Relaxed point defects in Zr3Al3C5 (P63/mmc)

Each is one defect in a periodic cell, named by the atoms that it adds and removes. Nearby atoms may have rearranged, and its site needn't be the most stable one. Unless it was free, the lattice is the bulk crystal's, which may come from another functional.

O in place of one C atom (Al42C69OZr42), relaxed in r2SCAN:
154
Lattice="-8.3711 -2.8998 0 6.6969 -5.7997 0 0 0 27.6382" pbc="T T T"
Zr -5.029 -2.899 -0.002
Zr 1.675 -2.899 0.012
O -1.671 -6.764 1.423
C 1.649 -6.758 1.388
C -3.337 -3.891 1.384
C -0.014 -3.883 1.392
C 3.365 -3.872 1.388
C -6.701 -3.842 1.388
C -1.656 -0.949 1.378
Zr 4.962 -4.872 2.645
Zr -5.008 -4.836 2.638
Zr 1.669 -4.841 2.64
Zr -3.344 -1.934 2.613
Zr -0.004 -1.913 2.63
Zr 0.063 -7.77 2.655
Zr -1.682 -4.76 2.653
C -1.68 -8.691 4.163
C -3.339 -5.8 4.164
C 3.381 -5.797 4.153
C -5.03 -2.884 4.154
C -1.69 -2.914 4.154
C -0.003 -5.809 4.259
C 1.681 -2.892 4.296
Al -1.708 -6.786 4.906
Al 1.728 -6.775 4.906
Al -3.363 -3.861 4.918
Al 3.389 -3.885 4.907
Al -6.697 -3.82 4.908
Al -0.035 -3.847 4.894
Al -1.67 -0.982 4.916
Al 1.678 -2.899 6.727
Al 0.003 -5.802 6.765
C -1.671 -6.765 6.91
C 1.68 -6.762 6.906
C -6.696 -3.865 6.908
C -3.351 -3.864 6.914
C 0.004 -3.868 6.9
C 3.352 -3.865 6.908
C -1.671 -0.971 6.914
Al -1.673 -8.698 7.018
Al -3.345 -5.799 7.017
Al 3.355 -5.797 7.049
Al -5.025 -2.895 7.048
Al -1.671 -2.905 7.045
Al -1.637 -6.744 8.918
Al 1.637 -6.742 8.921
Al -6.702 -3.915 8.918
Al -3.347 -3.869 8.936
Al 0.046 -3.887 8.904
Al 3.313 -3.837 8.918
Al -1.667 -0.965 8.935
C 3.342 -5.792 9.548
C -5.031 -2.898 9.55
C -3.346 -5.802 9.564
C -8.362 -2.896 9.563
C -1.658 -2.907 9.551
C 0.003 -5.791 9.654
C 1.672 -2.905 9.664
Zr 0.001 -7.732 11.18
Zr -5.028 -4.836 11.192
Zr -1.663 -4.833 11.181
Zr 1.671 -4.826 11.193
Zr 5.025 -4.826 11.171
Zr -3.352 -1.93 11.181
Zr 0.009 -1.942 11.185
C -1.674 -6.766 12.423
C 1.679 -6.772 12.428
C -6.695 -3.868 12.431
C -3.346 -3.859 12.423
C 0.001 -3.864 12.435
C 3.355 -3.865 12.431
C -1.678 -0.963 12.418
Zr -3.346 -5.799 13.813
Zr 0.001 -5.799 13.817
Zr 3.35 -5.798 13.817
Zr -8.369 -2.899 13.811
Zr -5.02 -2.9 13.819
Zr -1.673 -2.896 13.818
Zr 1.676 -2.899 13.83
C 0.007 -7.736 15.199
C -5.019 -4.833 15.211
C -1.672 -4.825 15.199
C 1.675 -4.833 15.211
C 5.018 -4.835 15.198
C -3.347 -1.932 15.209
C 0.001 -1.93 15.21
Zr -1.673 -6.766 16.443
Zr 1.665 -6.765 16.454
Zr -6.696 -3.858 16.464
Zr -3.341 -3.875 16.453
Zr -0.005 -3.869 16.464
Zr 3.356 -3.869 16.464
Zr -1.667 -0.956 16.453
C -1.674 -8.686 17.978
C -3.336 -5.804 17.978
C -0.008 -5.806 17.978
C 3.353 -5.788 18.08
C -5.032 -2.901 18.078
C -1.665 -2.907 18.08
C 1.676 -2.899 18.08
Al -0.038 -7.711 18.733
Al -4.981 -4.857 18.72
Al -1.671 -4.878 18.733
Al 1.634 -4.854 18.72
Al 5.063 -4.808 18.733
Al -3.348 -1.933 18.7
Al 0.003 -1.884 18.72
Al 3.352 -5.797 20.6
Al -5.024 -2.899 20.605
Al -1.672 -2.902 20.6
Al 1.676 -2.899 20.605
C 0 -7.732 20.735
C -5.021 -4.832 20.727
C -1.672 -4.833 20.735
C 1.676 -4.833 20.727
C 5.024 -4.831 20.735
C -3.347 -1.932 20.718
C 0.001 -1.933 20.727
Al -3.347 -5.798 20.89
Al 0.003 -5.799 20.889
Al 0 0 20.891
Al 0.038 -7.756 22.746
Al 4.984 -4.853 22.746
Al -5.061 -4.809 22.732
Al -1.671 -4.788 22.746
Al 1.716 -4.81 22.732
Al 0 -1.978 22.732
Al -3.347 -1.932 22.715
C -3.357 -5.791 23.361
C 0.013 -5.794 23.362
C -0.001 -0.012 23.361
C 3.345 -5.807 23.475
C -5.012 -2.899 23.473
C -1.678 -2.891 23.475
C 1.675 -2.899 23.474
Zr -1.673 -6.765 24.997
Zr 1.689 -6.765 24.995
Zr -6.688 -3.882 25.012
Zr -3.355 -3.854 24.994
Zr 0.012 -3.851 25.012
Zr 3.331 -3.863 25.012
Zr -1.68 -0.978 24.993
C -3.348 -1.933 26.247
C -0.013 -7.715 26.26
C -1.68 -4.853 26.26
C -5.008 -4.838 26.266
C 1.663 -4.841 26.266
C 5.045 -4.828 26.26
C -0.001 -1.917 26.265
Zr -3.388 -5.769 27.61
Zr 0.047 -5.779 27.613
Zr 3.351 -5.792 27.635
Zr -1.668 -2.906 27.635
Zr -0.005 -0.048 27.608
